Relaxed structures: I41/a HfGeO4(001) on P213 OsSi(100)

1 cell of HfGeO4(001) on 1 of OsSi(100), with [100] along [010]; the film is strained by −2.1% and −2.1% in the plane and +1.9% along its normal. The learned potential PET-MAD placed the film on the substrate, for up to three pairs of terminations. DFT then relaxed up to 6 Å on each side of the interface, with the rest of the substrate held and the rest of the film rigid, and the same atoms of each slab alone.

The interface (7 Ge, 7 Hf, 28 O, 20 Os and 20 Si atoms), relaxed in r2SCAN+rVV10:
82
Lattice="4.7442 0 0 0 4.7442 0 0 0 56" pbc="T T F"
Os 0.487 1.967 7.24
Si 2.908 2.826 7.204
Si 0.393 4.318 7.853
Os 2.871 0.479 8.087
Os 1.838 2.956 9.416
Si 4.295 1.938 9.47
Si 1.984 0.437 10.3
Os 4.171 4.16 10.475
Os 0.574 1.776 11.672
Si 2.781 2.781 11.837
Si 0.409 4.335 12.655
Os 2.966 0.594 12.84
Os 1.778 2.966 14.024
Si 4.335 1.963 14.21
Si 1.963 0.409 15.027
Os 4.15 4.15 15.212
Os 0.594 1.778 16.396
Si 2.781 2.781 16.582
Si 0.409 4.335 17.399
Os 2.966 0.594 17.584
Os 1.778 2.966 18.769
Si 4.335 1.963 18.954
Si 1.963 0.409 19.771
Os 4.15 4.15 19.956
Os 0.594 1.778 21.141
Si 2.781 2.781 21.326
Si 0.409 4.335 22.143
Os 2.966 0.594 22.328
Os 1.778 2.966 23.513
Si 4.335 1.963 23.698
Si 1.956 0.408 24.53
Os 4.158 4.153 24.689
Os 0.572 1.782 25.875
Si 2.769 2.795 26.055
Si 0.42 4.342 26.907
Os 2.913 0.582 27.014
Os 1.806 2.905 28.223
Si 4.376 1.845 28.499
Si 1.876 0.493 29.324
Os 4.23 4.273 29.267
O 2.087 1.276 30.991
O 4.387 3.126 31.091
Ge 0.966 2.304 31.876
Hf 3.407 4.695 31.946
O 1.844 3.573 32.705
O 0.132 1.077 32.823
O 2.505 1.077 33.703
O 4.21 3.591 33.737
Ge 3.364 2.32 34.59
Hf 0.99 4.705 34.59
O 4.625 1.489 35.482
O 2.092 3.162 35.459
O 2.096 0.781 36.378
O 4.639 3.868 36.386
Hf 0.995 2.329 37.26
Ge 3.366 4.7 37.26
O 4.179 1.234 38.142
O 2.561 3.418 38.141
O 1.808 1.231 39.04
O 0.187 3.42 39.042
Hf 3.366 2.328 39.924
Ge 0.995 4.701 39.925
O 4.46 0.767 40.806
O 2.274 3.891 40.806
O 2.272 1.518 41.705
O 4.46 3.139 41.707
Ge 0.994 2.328 42.588
Hf 3.367 4.701 42.588
O 0.189 1.046 43.469
O 1.807 3.606 43.47
O 2.545 1.051 44.388
O 4.194 3.602 44.388
Ge 3.37 2.327 45.268
Hf 0.997 4.698 45.262
O 4.662 1.493 46.103
O 2.075 3.158 46.103
O 2.163 0.815 47.122
O 4.574 3.836 47.122
Hf 0.997 2.325 47.846
Ge 3.368 4.698 48.105
O 4.402 1.172 48.856
O 2.333 3.481 48.856

The strained slab of I41/a HfGeO4(001) alone (7 Ge, 7 Hf and 28 O atoms), relaxed in r2SCAN+rVV10:
42
Lattice="4.7442 0 0 0 4.7442 0 0 0 32" pbc="T T F"
O 2.189 1.343 7.069
O 4.498 3.405 7.069
Ge 0.971 2.374 7.817
Hf 3.343 0.002 8.07
O 0.107 1.171 8.804
O 1.836 3.576 8.804
O 2.513 1.077 9.818
O 4.174 3.67 9.818
Hf 0.971 0.002 10.663
Ge 3.344 2.373 10.654
O 4.616 1.544 11.533
O 2.071 3.204 11.533
O 2.068 0.826 12.459
O 4.619 3.921 12.459
Ge 3.343 0.001 13.334
Hf 0.972 2.374 13.334
O 4.155 1.279 14.216
O 2.538 3.463 14.215
O 1.785 1.276 15.113
O 0.164 3.465 15.115
Ge 0.972 0.002 15.998
Hf 3.343 2.373 15.998
O 4.437 0.812 16.879
O 2.25 3.936 16.88
O 2.249 1.563 17.779
O 4.437 3.184 17.78
Hf 3.344 0.002 18.661
Ge 0.971 2.373 18.661
O 0.165 1.091 19.542
O 1.783 3.651 19.543
O 2.522 1.096 20.462
O 4.17 3.647 20.461
Ge 3.346 2.372 21.342
Hf 0.974 4.744 21.335
O 4.638 1.538 22.177
O 2.051 3.203 22.176
O 2.139 0.861 23.195
O 4.55 3.881 23.195
Hf 0.974 2.37 23.919
Ge 3.345 4.743 24.178
O 4.378 1.217 24.929
O 2.31 3.526 24.929
